Relaxed structures: Ni6Zn2C

In Ni6Zn2C, one Zn atom in 8 was replaced by Al or Ag. All runs used one cell of 36 atoms, in which the atoms and the lattice relaxed.

Ni6Zn2C (Fm-3m), relaxed in PBEsol:
{"group": "Fm-3m", "cell": {"a": 7.206}, "sites": [["C", "4a", 0, 0, 0], ["Ni", "24e", 0, 0, 0.2567], ["Zn", "8c", 0.25, 0.25, 0.25]]}

Al substituting for Zn in Ni6Zn2C (Fm-3m), 1 in 8, relaxed in r2SCAN:
{"group": "P-43m", "cell": {"a": 7.226}, "sites": [["Al", "1a", 0, 0, 0], ["C", "4e", 0.2514, 0.2514, 0.7486], ["Ni", "12i", 0.0058, 0.2486, 0.2486], ["Ni", "12i", 0.2497, 0.2497, 0.4928], ["Zn", "1b", 0.5, 0.5, 0.5], ["Zn", "3c", 0, 0.5, 0.5], ["Zn", "3d", 0, 0, 0.5]]}

Al substituting for Zn in Ni6Zn2C (Fm-3m), 1 in 8, relaxed in PBEsol:
{"group": "P-43m", "cell": {"a": 7.207}, "sites": [["Al", "1a", 0, 0, 0], ["C", "4e", 0.2511, 0.2511, 0.7489], ["Ni", "12i", 0.006, 0.2489, 0.2489], ["Ni", "12i", 0.2497, 0.2497, 0.4928], ["Zn", "1b", 0.5, 0.5, 0.5], ["Zn", "3c", 0, 0.5, 0.5], ["Zn", "3d", 0, 0, 0.5]]}

Al substituting for Zn in Ni6Zn2C (Fm-3m), 1 in 8, relaxed in r2SCAN+SOC:
{"group": "P-43m", "cell": {"a": 7.227}, "sites": [["Al", "1a", 0, 0, 0], ["C", "4e", 0.2514, 0.2514, 0.7486], ["Ni", "12i", 0.0057, 0.2486, 0.2486], ["Ni", "12i", 0.2497, 0.2497, 0.4928], ["Zn", "1b", 0.5, 0.5, 0.5], ["Zn", "3c", 0, 0.5, 0.5], ["Zn", "3d", 0, 0, 0.5]]}

Ag substituting for Zn in Ni6Zn2C (Fm-3m), 1 in 8, relaxed in r2SCAN:
{"group": "P-43m", "cell": {"a": 7.251}, "sites": [["Ag", "1a", 0, 0, 0], ["C", "4e", 0.2485, 0.2485, 0.7515], ["Ni", "12i", 0.0075, 0.255, 0.255], ["Ni", "12i", 0.2511, 0.2511, 0.4944], ["Zn", "1b", 0.5, 0.5, 0.5], ["Zn", "3c", 0, 0.5, 0.5], ["Zn", "3d", 0, 0, 0.5]]}

Ag substituting for Zn in Ni6Zn2C (Fm-3m), 1 in 8, relaxed in PBEsol:
{"group": "P-43m", "cell": {"a": 7.229}, "sites": [["Ag", "1a", 0, 0, 0], ["C", "4e", 0.2488, 0.2488, 0.7512], ["Ni", "12i", 0.0074, 0.2546, 0.2546], ["Ni", "12i", 0.251, 0.251, 0.4942], ["Zn", "1b", 0.5, 0.5, 0.5], ["Zn", "3c", 0, 0.5, 0.5], ["Zn", "3d", 0, 0, 0.5]]}
